Relaxed structures from a DFT study of interstitial Cu at the perfect screw dislocation in Ge (Fd-3m)

They can include metastable forms and reference structures, such as a clean host or a free molecule. Learned potentials proposed many of the starting structures, and made any amorphous part.

The defect in the dipole's cell (CuGe576, charge -1), relaxed in r2SCAN:
577
Lattice="21.2816 -19.7002 2.0054 20.7081 19.7002 -2.014 0 0 16.0607" pbc="T T T"
Ge 30.173 10.253 -0.999
Ge 27.837 9.487 -0.77
Ge 13.868 6.905 -0.668
Ge 13.871 9.364 -0.736
Ge 25.52 6.2 -0.561
Ge 16.19 10.205 -0.588
Ge 23.177 10.285 -0.565
Ge 16.187 12.666 -0.553
Ge 25.489 13.591 -0.604
Ge 18.556 6.136 -0.491
Ge 20.87 6.982 -0.48
Ge 20.859 9.442 -0.524
Ge 23.169 12.746 -0.513
Ge 18.502 13.507 -0.474
Ge 18.588 3.679 -0.344
Ge 18.474 15.966 -0.333
Ge 20.78 16.821 -0.309
Ge 14.191 -0.475 0.049
Ge 16.449 0.378 -0.035
Ge 40.786 0.399 0.025
Ge 20.709 19.277 -0.043
Ge 5.839 0.473 0.09
Ge 30.065 0.627 0.061
Ge 25.752 -3.655 0.392
Ge 14.118 -2.938 0.373
Ge 5.713 2.921 0.375
Ge 36.05 3.608 0.413
Ge 28.069 -2.804 0.531
Ge 33.73 2.733 0.546
Ge 8.046 3.672 0.626
Ge 11.828 -6.295 0.749
Ge 11.838 -3.875 0.668
Ge 8.047 6.152 0.728
Ge 30.457 -6.98 0.856
Ge 31.353 6.962 0.883
Ge 10.36 9.424 0.999
Ge 31.36 9.425 0.954
Ge 9.474 -6.986 1.086
Ge 10.361 6.957 1.083
Ge 32.785 -6.223 1.181
Ge 29 6.261 1.207
Ge 12.697 10.198 1.226
Ge 32.744 -3.759 1.278
Ge 28.992 3.833 1.257
Ge 26.677 10.292 1.289
Ge 7.066 -2.775 1.441
Ge 12.752 2.799 1.401
Ge 15.052 6.106 1.39
Ge 17.364 9.402 1.437
Ge 24.351 9.472 1.425
Ge 26.676 12.76 1.351
Ge 15.012 13.485 1.441
Ge 15.072 3.644 1.546
Ge 22.043 6.168 1.536
Ge 17.372 6.942 1.488
Ge 24.358 7.012 1.459
Ge 19.681 10.243 1.482
Ge 19.67 12.702 1.528
Ge 21.983 13.546 1.519
Ge 4.751 -3.641 1.567
Ge 35.069 -2.97 1.595
Cu 31.384 -0.663 1.611
Ge 26.708 2.919 1.582
Ge 10.755 -0.567 1.675
Ge 19.764 2.856 1.7
Ge 22.07 3.708 1.676
Ge 21.95 16.003 1.666
Ge 26.66 0.459 1.919
Ge 17.54 -0.455 2.036
Ge 34.878 -0.527 1.971
Ge 24.395 -0.397 1.991
Ge 2.285 0.439 1.994
Ge 12.972 0.371 1.963
Ge 19.841 0.402 1.984
Ge 37.227 0.354 2.023
Ge 6.975 -0.341 2.119
Ge 20.031 -16.844 2.286
Ge 22.339 -15.987 2.303
Ge 22.244 -3.699 2.298
Ge 17.598 -2.912 2.275
Ge 24.551 -2.845 2.34
Ge 22.32 -13.527 2.436
Ge 19.958 -7.004 2.437
Ge 22.273 -6.157 2.445
Ge 15.29 -3.756 2.382
Ge 37.231 2.809 2.373
Ge 4.543 3.743 2.388
Ge 17.649 -12.773 2.482
Ge 24.635 -12.683 2.509
Ge 17.646 -10.31 2.53
Ge 24.638 -10.221 2.541
Ge 19.965 -9.464 2.483
Ge 15.302 -6.214 2.523
Ge 15.327 -13.619 2.575
Ge 26.967 -6.91 2.608
Ge 29.333 -3.61 2.642
Ge 10.626 -2.893 2.614
Ge 12.986 -9.5 2.738
Ge 26.955 -9.371 2.675
Ge 12.989 -7.048 2.743
Ge 32.537 3.617 2.678
Ge 29.302 -6.092 2.792
Ge 9.2 3.008 2.759
Ge 32.541 6.091 2.81
Ge 9.103 0.598 3.048
Ge 30.178 10.259 3.02
Ge 33.978 -7.05 3.217
Ge 8.301 -6.13 3.166
Ge 31.592 -2.626 3.164
Ge 30.106 0.549 3.194
Ge 30.182 2.974 3.185
Ge 11.55 6.117 3.161
Ge 8.316 -3.655 3.286
Ge 11.551 3.646 3.311
Ge 27.851 7.007 3.282
Ge 13.868 9.396 3.282
Ge 27.848 9.471 3.27
Ge 13.874 6.932 3.354
Ge 16.191 10.215 3.428
Ge 23.172 10.278 3.447
Ge 25.483 13.579 3.397
Ge 18.547 6.129 3.52
Ge 25.527 6.196 3.462
Ge 20.863 6.976 3.531
Ge 20.855 9.435 3.489
Ge 16.182 12.675 3.461
Ge 23.165 12.738 3.498
Ge 18.497 13.517 3.543
Ge 36.279 -3.755 3.596
Ge 3.545 -2.837 3.635
Ge 16.264 2.817 3.614
Ge 25.548 3.738 3.592
Ge 38.586 -2.914 3.697
Ge 23.242 2.89 3.705
Ge 18.577 3.669 3.666
Ge 18.473 15.977 3.685
Ge 20.778 16.827 3.71
Ge 27.934 -0.369 3.904
Ge 38.511 -0.457 3.955
Ge 3.379 -0.392 3.989
Ge 21.014 -0.423 4.019
Ge 16.308 0.37 3.987
Ge 23.3 0.435 3.988
Ge 40.819 0.401 4
Ge 20.693 19.281 3.992
Ge 13.989 -0.491 4.099
Ge 33.861 0.345 4.139
Ge 5.637 0.46 4.068
Ge 23.519 -16.807 4.28
Ge 18.842 -16.039 4.327
Ge 18.768 -3.734 4.299
Ge 21.075 -2.879 4.274
Ge 18.791 -6.192 4.438
Ge 25.755 -3.65 4.412
Ge 14.115 -2.94 4.386
Ge 5.712 2.924 4.39
Ge 36.048 3.639 4.445
Ge 18.825 -13.576 4.468
Ge 25.81 -13.498 4.518
Ge 21.144 -12.726 4.453
Ge 21.14 -10.264 4.493
Ge 23.46 -9.42 4.533
Ge 16.476 -7.033 4.518
Ge 23.456 -6.958 4.479
Ge 28.075 -2.801 4.524
Ge 14.16 -12.797 4.633
Ge 16.478 -9.494 4.554
Ge 25.777 -6.114 4.572
Ge 11.782 -3.69 4.643
Ge 33.728 2.789 4.607
Ge 28.131 -12.677 4.689
Ge 14.162 -10.34 4.695
Ge 28.137 -10.217 4.698
Ge 11.782 -6.17 4.75
Ge 31.648 -0.535 4.717
Ge 7.991 3.863 4.68
Ge 8.004 6.284 4.756
Ge 30.465 -9.421 4.949
Ge 30.481 -6.954 4.867
Ge 31.361 6.937 4.891
Ge 10.367 9.442 5.009
Ge 31.357 9.407 4.965
Ge 9.468 -6.973 5.111
Ge 10.357 6.978 5.088
Ge 32.822 -6.204 5.18
Ge 32.822 -3.749 5.158
Ge 29.045 6.137 5.243
Ge 29.051 3.653 5.34
Ge 12.694 10.231 5.252
Ge 26.661 10.311 5.296
Ge 7.073 -2.815 5.422
Ge 12.763 2.759 5.445
Ge 15.05 6.09 5.401
Ge 17.364 9.398 5.449
Ge 24.345 9.47 5.439
Ge 26.658 12.769 5.366
Ge 22.035 6.169 5.548
Ge 17.37 6.936 5.503
Ge 24.35 7.009 5.473
Ge 19.682 10.243 5.495
Ge 19.674 12.705 5.538
Ge 15.016 13.491 5.463
Ge 21.99 13.552 5.531
Ge 4.755 -3.66 5.568
Ge 35.117 -2.921 5.61
Ge 26.717 2.912 5.608
Ge 15.079 3.622 5.564
Ge 9.07 0.552 5.689
Ge 19.756 2.857 5.709
Ge 22.063 3.71 5.686
Ge 21.96 16.013 5.679
Ge 26.825 0.464 5.929
Ge 17.539 -0.46 5.997
Ge 35.183 -0.465 5.995
Ge 6.855 -0.387 5.982
Ge 24.509 -0.392 6.014
Ge 19.823 0.401 5.966
Ge 37.44 0.381 6.037
Ge 12.852 0.326 6.127
Ge 2.285 0.438 6.058
Ge 20.038 -16.845 6.291
Ge 22.347 -15.994 6.31
Ge 22.253 -3.69 6.317
Ge 17.589 -2.914 6.28
Ge 22.327 -13.534 6.447
Ge 15.284 -3.763 6.4
Ge 24.567 -2.841 6.363
Ge 37.274 2.826 6.375
Ge 4.54 3.742 6.399
Ge 17.654 -12.759 6.501
Ge 24.643 -12.689 6.523
Ge 17.651 -10.298 6.547
Ge 19.969 -9.455 6.501
Ge 19.963 -6.996 6.456
Ge 15.301 -6.221 6.53
Ge 22.279 -6.15 6.462
Ge 15.335 -13.6 6.607
Ge 24.639 -10.229 6.554
Ge 26.964 -6.942 6.619
Ge 9.201 2.877 6.625
Ge 12.978 -9.502 6.722
Ge 26.966 -9.41 6.685
Ge 12.98 -7.041 6.706
Ge 29.299 -3.64 6.663
Ge 32.506 3.622 6.737
Ge 29.29 -6.115 6.806
Ge 10.627 -3.021 6.775
Ge 32.525 6.1 6.845
Ge 30.174 10.249 7.028
Ge 10.724 -0.612 7.061
Ge 33.972 -7.006 7.249
Ge 8.279 -6.128 7.188
Ge 31.664 -2.994 7.182
Ge 31.799 -0.555 7.224
Ge 11.529 6.113 7.166
Ge 27.836 7.025 7.247
Ge 8.277 -3.658 7.332
Ge 11.511 3.638 7.291
Ge 13.87 9.37 7.282
Ge 27.839 9.478 7.254
Ge 30.194 2.855 7.388
Ge 13.866 6.91 7.357
Ge 16.19 10.206 7.44
Ge 25.486 13.595 7.42
Ge 18.554 6.137 7.536
Ge 25.523 6.192 7.469
Ge 20.868 6.983 7.547
Ge 20.858 9.443 7.504
Ge 23.176 10.287 7.462
Ge 16.188 12.666 7.473
Ge 23.167 12.749 7.516
Ge 36.292 -3.751 7.605
Ge 3.565 -2.837 7.64
Ge 16.282 2.822 7.636
Ge 25.539 3.733 7.61
Ge 18.502 13.509 7.557
Ge 38.594 -2.908 7.726
Ge 23.23 2.89 7.713
Ge 18.586 3.679 7.683
Ge 18.483 15.967 7.702
Ge 20.786 16.824 7.726
Ge 38.549 -0.456 8.02
Ge 3.516 -0.39 8.011
Ge 20.978 -0.423 8.011
Ge 33.933 0.33 8.021
Ge 16.447 0.376 7.991
Ge 23.277 0.433 7.962
Ge 40.824 0.407 8.043
Ge 20.718 19.279 7.991
Ge 14.189 -0.476 8.076
Ge 27.868 -0.39 8.054
Ge 5.835 0.473 8.117
Ge 23.514 -16.804 8.304
Ge 18.87 -16.019 8.337
Ge 18.759 -3.728 8.31
Ge 21.065 -2.877 8.284
Ge 25.757 -3.663 8.431
Ge 14.116 -2.94 8.402
Ge 30.064 0.566 8.445
Ge 5.713 2.922 8.404
Ge 36.08 3.636 8.449
Ge 18.842 -13.562 8.478
Ge 25.812 -13.5 8.543
Ge 21.156 -12.719 8.463
Ge 21.147 -10.261 8.505
Ge 23.464 -9.419 8.545
Ge 16.467 -7.032 8.535
Ge 23.457 -6.96 8.493
Ge 18.783 -6.188 8.452
Ge 16.473 -9.492 8.571
Ge 25.777 -6.124 8.583
Ge 28.078 -2.822 8.572
Ge 33.771 2.77 8.591
Ge 14.148 -12.778 8.655
Ge 14.146 -10.31 8.71
Ge 28.131 -10.209 8.747
Ge 11.837 -3.877 8.696
Ge 8.046 3.67 8.655
Ge 28.125 -12.663 8.756
Ge 11.827 -6.297 8.777
Ge 8.047 6.15 8.757
Ge 30.472 -6.966 8.885
Ge 31.35 6.971 8.915
Ge 30.467 -9.433 8.97
Ge 10.362 9.419 9.029
Ge 31.359 9.432 8.986
Ge 9.473 -6.989 9.114
Ge 10.362 6.952 9.112
Ge 32.799 -6.192 9.234
Ge 28.994 6.283 9.246
Ge 32.803 -3.727 9.294
Ge 28.985 3.862 9.319
Ge 12.703 10.182 9.253
Ge 26.674 10.301 9.308
Ge 12.753 2.798 9.428
Ge 15.052 6.102 9.412
Ge 26.673 12.766 9.373
Ge 7.063 -2.774 9.469
Ge 17.371 6.941 9.516
Ge 24.356 7.013 9.484
Ge 17.364 9.4 9.465
Ge 24.35 9.473 9.451
Ge 19.681 10.243 9.511
Ge 15.02 13.473 9.475
Ge 21.983 13.547 9.55
Ge 4.748 -3.638 9.594
Ge 35.123 -2.941 9.624
Ge 26.709 2.919 9.624
Ge 15.072 3.642 9.572
Ge 22.04 6.169 9.563
Ge 19.67 12.701 9.558
Ge 10.754 -0.568 9.703
Ge 19.759 2.857 9.727
Ge 22.064 3.71 9.702
Ge 21.951 16.004 9.701
Ge 35.083 -0.491 9.992
Ge 24.377 -0.396 10.029
Ge 2.291 0.439 10.027
Ge 12.971 0.37 9.991
Ge 19.834 0.403 10.009
Ge 26.637 0.454 9.96
Ge 17.536 -0.455 10.062
Ge 6.969 -0.341 10.149
Ge 37.37 0.376 10.057
Ge 20.043 -16.838 10.311
Ge 22.347 -15.982 10.33
Ge 22.241 -3.698 10.328
Ge 17.595 -2.912 10.304
Ge 15.288 -3.756 10.411
Ge 24.546 -2.843 10.37
Ge 37.269 2.827 10.399
Ge 4.543 3.74 10.419
Ge 22.324 -13.524 10.465
Ge 17.662 -12.76 10.513
Ge 24.638 -12.683 10.539
Ge 19.97 -9.458 10.513
Ge 19.959 -6.999 10.467
Ge 22.273 -6.155 10.474
Ge 15.344 -13.599 10.61
Ge 17.652 -10.3 10.56
Ge 24.637 -10.223 10.57
Ge 26.96 -6.92 10.641
Ge 15.302 -6.213 10.553
Ge 10.626 -2.893 10.642
Ge 26.954 -9.378 10.707
Ge 29.312 -3.647 10.701
Ge 32.55 3.652 10.712
Ge 12.986 -9.497 10.769
Ge 12.989 -7.046 10.772
Ge 29.297 -6.122 10.827
Ge 9.199 3.005 10.79
Ge 32.546 6.12 10.845
Ge 30.058 0.625 11.02
Ge 30.176 10.27 11.05
Ge 9.1 0.595 11.077
Ge 33.992 -7.069 11.246
Ge 8.3 -6.128 11.193
Ge 11.55 6.111 11.192
Ge 8.315 -3.654 11.314
Ge 31.645 -2.915 11.304
Ge 30.192 3.036 11.254
Ge 11.552 3.641 11.339
Ge 27.832 7.05 11.302
Ge 13.873 9.378 11.31
Ge 27.839 9.5 11.294
Ge 13.878 6.918 11.381
Ge 25.484 13.579 11.426
Ge 18.546 6.129 11.55
Ge 25.521 6.205 11.49
Ge 20.855 9.435 11.517
Ge 16.193 10.208 11.459
Ge 23.173 10.278 11.476
Ge 16.186 12.666 11.495
Ge 23.166 12.738 11.528
Ge 36.287 -3.77 11.625
Ge 16.263 2.817 11.642
Ge 25.534 3.746 11.619
Ge 20.862 6.976 11.56
Ge 18.499 13.512 11.576
Ge 38.592 -2.916 11.734
Ge 3.546 -2.837 11.667
Ge 23.23 2.896 11.733
Ge 18.575 3.669 11.695
Ge 18.469 15.971 11.724
Ge 20.774 16.824 11.747
Ge 27.949 -0.333 11.937
Ge 38.557 -0.46 12.013
Ge 3.376 -0.393 12.025
Ge 20.998 -0.422 12.046
Ge 16.308 0.371 12.017
Ge 23.276 0.442 12.016
Ge 40.849 0.4 12.049
Ge 20.693 19.277 12.046
Ge 13.989 -0.49 12.128
Ge 34.003 0.378 12.079
Ge 5.634 0.458 12.102
Ge 31.793 -0.596 12.208
Ge 23.52 -16.808 12.311
Ge 18.765 -3.732 12.328
Ge 21.07 -2.877 12.302
Ge 18.87 -16.024 12.358
Ge 25.748 -3.638 12.442
Ge 14.115 -2.938 12.417
Ge 5.71 2.922 12.422
Ge 18.839 -13.564 12.498
Ge 25.808 -13.503 12.55
Ge 21.154 -12.718 12.484
Ge 21.145 -10.258 12.523
Ge 16.478 -7.029 12.548
Ge 23.456 -6.953 12.508
Ge 18.792 -6.189 12.468
Ge 36.078 3.647 12.47
Ge 16.482 -9.487 12.585
Ge 23.463 -9.415 12.563
Ge 25.776 -6.107 12.602
Ge 28.065 -2.778 12.557
Ge 33.761 2.808 12.615
Ge 14.168 -12.782 12.664
Ge 28.129 -12.687 12.72
Ge 14.167 -10.328 12.727
Ge 28.129 -10.23 12.731
Ge 11.782 -3.686 12.673
Ge 7.99 3.858 12.711
Ge 11.783 -6.165 12.779
Ge 8 6.278 12.788
Ge 30.466 -6.987 12.904
Ge 31.356 6.961 12.919
Ge 30.458 -9.448 12.982
Ge 10.363 9.427 13.045
Ge 31.358 9.425 12.995
Ge 9.468 -6.966 13.14
Ge 10.356 6.967 13.12
Ge 32.824 -6.303 13.227
Ge 32.827 -3.882 13.278
Ge 29.019 3.746 13.339
Ge 29.024 6.202 13.257
Ge 12.7 10.191 13.285
Ge 26.659 10.319 13.331
Ge 15.051 6.087 13.435
Ge 26.658 12.774 13.399
Ge 7.075 -2.816 13.453
Ge 12.763 2.759 13.478
Ge 17.371 6.933 13.535
Ge 24.347 7.015 13.503
Ge 17.365 9.395 13.483
Ge 24.344 9.474 13.47
Ge 19.684 10.24 13.526
Ge 15.014 13.479 13.496
Ge 4.757 -3.661 13.599
Ge 35.103 -2.954 13.629
Ge 26.707 2.93 13.63
Ge 15.081 3.621 13.597
Ge 22.033 6.172 13.579
Ge 19.676 12.7 13.571
Ge 21.992 13.548 13.563
Ge 9.071 0.551 13.72
Ge 19.752 2.858 13.74
Ge 22.057 3.714 13.717
Ge 21.962 16.009 13.71
Ge 26.796 0.479 13.941
Ge 17.536 -0.457 14.029
Ge 35.155 -0.5 14.02
Ge 6.856 -0.387 14.014
Ge 24.488 -0.382 14.033
Ge 19.819 0.402 13.999
Ge 2.285 0.435 14.102
Ge 37.419 0.364 14.069
Ge 12.854 0.325 14.158
Ge 20.046 -16.845 14.327
Ge 22.351 -15.995 14.344
Ge 22.248 -3.688 14.344
Ge 17.59 -2.911 14.311
Ge 15.285 -3.76 14.431
Ge 24.557 -2.831 14.391
Ge 37.27 2.812 14.41
Ge 4.537 3.738 14.432
Ge 22.328 -13.535 14.48
Ge 17.662 -12.754 14.53
Ge 19.972 -9.453 14.532
Ge 19.963 -6.994 14.487
Ge 22.279 -6.147 14.493
Ge 15.344 -13.591 14.634
Ge 24.642 -12.692 14.555
Ge 17.654 -10.294 14.578
Ge 24.633 -10.234 14.585
Ge 26.949 -6.954 14.649
Ge 15.303 -6.217 14.561
Ge 26.957 -9.419 14.716
Ge 12.981 -7.033 14.736
Ge 29.262 -3.669 14.683
Ge 9.201 2.876 14.658
Ge 32.529 3.65 14.742
Ge 12.981 -9.492 14.752
Ge 29.272 -6.139 14.836
Ge 10.63 -3.02 14.807
Ge 31.67 -0.635 14.818
Ge 32.533 6.121 14.862
Ge 10.726 -0.611 15.093
Ge 8.28 -6.126 15.22
Ge 31.615 -3.046 15.197
Ge 11.528 6.111 15.2
Ge 33.985 -7.06 15.291
Ge 30.199 2.937 15.311
Ge 11.511 3.637 15.324
Ge 27.831 7.04 15.285
Ge 8.279 -3.657 15.364
Ge 36.263 -3.763 15.643
Ge 25.534 3.742 15.636
Ge 3.567 -2.841 15.672
Ge 16.283 2.824 15.671
Ge 23.228 2.893 15.741
Ge 38.57 -2.914 15.757
Ge 3.522 -0.393 16.047
Ge 20.978 -0.421 16.043
Ge 27.859 -0.371 16.046
Ge 33.749 0.278 15.965
Ge 23.276 0.437 15.994
Ge 38.495 -0.463 16.073
Ge 23.512 -16.808 16.34
Ge 18.76 -3.726 16.342
Ge 21.067 -2.876 16.316
Ge 18.866 -16.027 16.37
Ge 18.838 -13.568 16.51
Ge 21.153 -12.722 16.495
Ge 21.145 -10.263 16.537
Ge 23.456 -6.959 16.524
Ge 18.785 -6.186 16.483
Ge 25.808 -13.504 16.575
Ge 16.477 -9.488 16.601
Ge 23.462 -9.419 16.577
Ge 16.47 -7.029 16.566
Ge 25.775 -6.119 16.614
Ge 14.154 -12.768 16.68
Ge 14.151 -10.302 16.739
Ge 28.121 -12.668 16.788
Ge 28.123 -10.216 16.776
Ge 30.458 -9.443 17.001
